Relaxed structures from a DFT study of the gas-phase ligand exchange Cu(hfac)(vtms) + AlH3 → CuH(vtms) + AlH2(hfac); hfac: hexafluoroacetylacetonate, vtms: vinyltrimethylsilane, SiC5H12

They can include metastable forms and fragments. Learned potentials proposed many of the starting structures.

A free molecule (10 C, 1 Cu, 6 F, 13 H, 2 O and 1 Si atoms, singlet), relaxed in ωB97X-D3(BJ):
33
pbc="F F F"
Cu -0.667 0.269 0.945
C -2.611 0.68 0.551
H -3.09 1.065 1.46
H -3.001 -0.277 0.185
C -1.785 1.468 -0.231
H -1.603 2.496 0.113
Si -1.21 0.998 -1.964
C -0.919 -0.852 -2.011
H -1.81 -1.421 -1.703
H -0.08 -1.145 -1.359
H -0.665 -1.166 -3.036
C 0.364 1.927 -2.331
H 0.734 1.684 -3.34
H 0.2 3.016 -2.287
H 1.147 1.668 -1.603
C -2.558 1.463 -3.176
H -3.492 0.922 -2.957
H -2.774 2.542 -3.134
H -2.257 1.219 -4.208
O 1.269 0.519 0.681
C 2.13 -0.185 1.264
C 1.937 -1.218 2.192
H 2.808 -1.724 2.601
C 0.659 -1.626 2.61
O -0.459 -1.18 2.262
C 0.557 -2.789 3.628
F -0.146 -2.403 4.704
F -0.079 -3.831 3.067
F 1.755 -3.222 4.055
C 3.578 0.182 0.859
F 3.734 0.028 -0.467
F 3.831 1.465 1.16
F 4.505 -0.574 1.47

A free molecule (5 C, 1 Cu, 13 H and 1 Si atoms, singlet), relaxed in ωB97X-D3(BJ):
20
pbc="F F F"
Cu 1.345 1.456 -1.51
C 1.449 1.827 0.582
H 0.561 2.461 0.698
H 2.411 2.31 0.79
C 1.341 0.485 0.355
H 2.274 -0.098 0.368
Si -0.285 -0.458 0.184
C -0.536 -1.448 1.752
H -1.465 -2.039 1.691
H 0.297 -2.149 1.918
H -0.608 -0.79 2.632
C -1.669 0.775 -0.048
H -1.757 1.463 0.808
H -2.63 0.244 -0.147
H -1.522 1.373 -0.962
C -0.143 -1.594 -1.29
H 0.01 -1.022 -2.219
H -1.059 -2.196 -1.404
H 0.705 -2.288 -1.175
H 1.283 1.688 -3.022

A free molecule (1 Al, 5 C, 6 F, 3 H and 2 O atoms, singlet), relaxed in ωB97X-D3(BJ):
17
pbc="F F F"
Al -2.353 -0.489 -0.493
H -2.907 -0.073 -1.911
H -3.197 -1.199 0.637
O -0.76 -1.434 -0.728
C 0.407 -1.061 -0.422
C 0.765 0.158 0.163
H 1.807 0.374 0.384
C -0.227 1.098 0.459
O -1.467 0.973 0.255
C 0.16 2.448 1.103
F 1.482 2.547 1.303
F -0.221 3.455 0.308
F -0.455 2.579 2.284
C 1.498 -2.103 -0.757
F 1.247 -3.246 -0.108
F 2.72 -1.679 -0.407
F 1.499 -2.349 -2.072

The products' complex (1 Al, 10 C, 1 Cu, 6 F, 16 H, 2 O and 1 Si atoms, singlet), relaxed in ωB97X-D3(BJ):
37
pbc="F F F"
Cu -2.073 0.189 0.324
C -2.575 -0.838 2.024
H -3.659 -1 2.043
H -1.966 -1.747 1.97
C -2.012 0.388 2.341
H -2.694 1.21 2.595
Si -0.166 0.62 2.635
C 0.193 0.274 4.44
H -0.104 -0.751 4.714
H 1.268 0.387 4.654
H -0.355 0.971 5.093
C 0.748 -0.617 1.562
H 1.836 -0.5 1.696
H 0.489 -1.657 1.814
H 0.532 -0.46 0.493
C 0.332 2.363 2.2
H 1.395 2.529 2.439
H -0.259 3.099 2.768
H 0.185 2.558 1.128
O 0.307 1.08 -1.927
C 1.334 0.409 -2.237
C 1.352 -0.827 -2.876
H 2.291 -1.328 -3.095
C 0.127 -1.375 -3.293
O -1.007 -0.879 -3.096
C 0.109 -2.702 -4.084
F -0.468 -2.52 -5.278
F 1.346 -3.185 -4.285
F -0.592 -3.624 -3.409
C 2.658 1.101 -1.851
F 2.773 2.267 -2.498
F 2.68 1.346 -0.532
F 3.727 0.348 -2.152
Al -1.516 0.603 -1.957
H -2.264 -0.72 -1.018
H -1.559 1.542 -0.401
H -2.413 1.447 -2.94

An intermediate (1 Al, 10 C, 1 Cu, 6 F, 16 H, 2 O and 1 Si atoms, singlet), relaxed in ωB97X-D3(BJ):
37
pbc="F F F"
Cu -1.377 -0.168 -1.299
C -1.352 -2.163 -1.866
H -0.292 -2.386 -2.036
H -2.001 -2.222 -2.746
C -1.856 -2.05 -0.589
H -2.95 -1.989 -0.493
Si -0.866 -2.357 0.987
C 0.861 -2.874 0.508
H 1.489 -2.985 1.405
H 1.339 -2.126 -0.141
H 0.853 -3.84 -0.021
C -0.855 -0.83 2.063
H -0.373 -1.052 3.029
H -1.88 -0.481 2.265
H -0.305 -0.005 1.589
C -1.741 -3.745 1.89
H -1.79 -4.655 1.272
H -1.208 -3.996 2.822
H -2.77 -3.459 2.16
O -0.334 3.177 -1.197
C 0.803 3.454 -0.676
C 1.81 2.619 -0.273
H 2.713 3.073 0.128
C 1.765 1.182 -0.371
O 0.848 0.477 -0.764
C 3.031 0.418 0.125
F 3.314 -0.604 -0.691
F 4.121 1.198 0.202
F 2.793 -0.078 1.355
C 0.995 4.977 -0.521
F 0.044 5.477 0.284
F 2.188 5.304 -0.001
F 0.888 5.579 -1.716
Al -1.711 2.139 -1.613
H -1.241 0.891 -2.666
H -2.024 1.085 -0.31
H -2.926 3.017 -2.094

The reactants' complex (1 Al, 10 C, 1 Cu, 6 F, 16 H, 2 O and 1 Si atoms, singlet), relaxed in ωB97X-D3(BJ):
37
pbc="F F F"
Cu -0.96 0.052 0.75
C -2.694 -0.492 -0.264
H -3.445 -0.669 0.516
H -2.389 -1.37 -0.844
C -2.317 0.775 -0.642
H -2.791 1.615 -0.114
Si -1.321 1.166 -2.197
C -2.424 2.233 -3.27
H -2.691 3.172 -2.759
H -3.358 1.709 -3.528
H -1.912 2.497 -4.21
C -0.903 -0.431 -3.067
H -0.335 -0.213 -3.986
H -0.278 -1.08 -2.435
H -1.809 -0.986 -3.359
C 0.232 2.108 -1.761
H 0.014 2.966 -1.106
H 0.964 1.468 -1.247
H 0.707 2.493 -2.678
O 0.799 -1.12 -0.151
C 1.722 -1.175 0.648
C 1.63 -0.992 2.09
H 2.555 -1.182 2.641
C 0.418 -1.444 2.747
O -0.725 -1.35 2.31
C 0.592 -2.13 4.13
F -0.545 -2.134 4.821
F 0.981 -3.405 3.934
F 1.536 -1.516 4.862
C 3.133 -1.493 0.073
F 3.297 -2.83 0.056
F 3.256 -1.035 -1.173
F 4.115 -0.966 0.819
Al 1.352 1.166 2.143
H 2.526 1.738 1.24
H -0.094 1.329 1.333
H 1.163 1.523 3.678
